Relaxed structures from a DFT study of gaseous P(OEt)2; name: diethoxophosphorus

They can include metastable forms and fragments. An ion may have rearranged or come apart. Learned potentials proposed many of the starting structures.

The neutral form of P(OEt)2 (4 C, 10 H, 2 O and 1 P atoms, doublet), relaxed in ωB97X-D3(BJ):
17
pbc="F F F"
P 1.591 -1.169 1.004
C 1.543 2.04 -1.312
C 1.276 1.274 -0.032
O 1.745 -0.075 -0.193
H 1.015 1.576 -2.159
H 2.62 2.05 -1.54
H 1.197 3.08 -1.213
H 0.198 1.261 0.205
H 1.798 1.734 0.825
C -2.353 -1.44 0.8
C -0.947 -1.521 0.241
O -0.014 -1.2 1.286
H -2.479 -2.145 1.635
H -2.565 -0.425 1.17
H -3.088 -1.687 0.018
H -0.725 -2.535 -0.136
H -0.812 -0.818 -0.599

The cation of P(OEt)2 (4 C, 10 H, 2 O and 1 P atoms, charge +1, singlet), relaxed in ωB97X-D3(BJ):
17
pbc="F F F"
P 1.29 -1.217 -0.322
C 1.381 2.296 0.092
C 1.464 1.417 -1.132
O 1.984 0.074 -0.743
H 2.36 2.389 0.583
H 0.642 1.916 0.814
H 1.061 3.3 -0.225
H 2.201 1.769 -1.865
H 0.494 1.257 -1.619
C -2.024 -1.457 1.185
C -1.273 -1.919 -0.038
O -0.224 -0.913 -0.374
H -1.371 -1.418 2.069
H -2.476 -0.468 1.021
H -2.833 -2.174 1.389
H -0.776 -2.892 0.104
H -1.899 -1.96 -0.939

The anion of P(OEt)2 (4 C, 10 H, 2 O and 1 P atoms, charge -1, singlet), relaxed in ωB97X-D3(BJ):
17
pbc="F F F"
P 1.342 -1.371 1.028
C 1.239 2.4 -0.345
C 1.038 1.261 0.649
O 1.357 0.037 0.033
H 0.591 2.262 -1.226
H 2.284 2.425 -0.696
H 1 3.375 0.115
H -0.014 1.253 1.001
H 1.668 1.409 1.55
C -1.546 -1.142 -0.826
C -1.114 -2.145 0.242
O -0.35 -1.55 1.266
H -2.111 -0.313 -0.366
H -0.658 -0.721 -1.319
H -2.19 -1.625 -1.584
H -2.011 -2.599 0.712
H -0.527 -2.957 -0.234
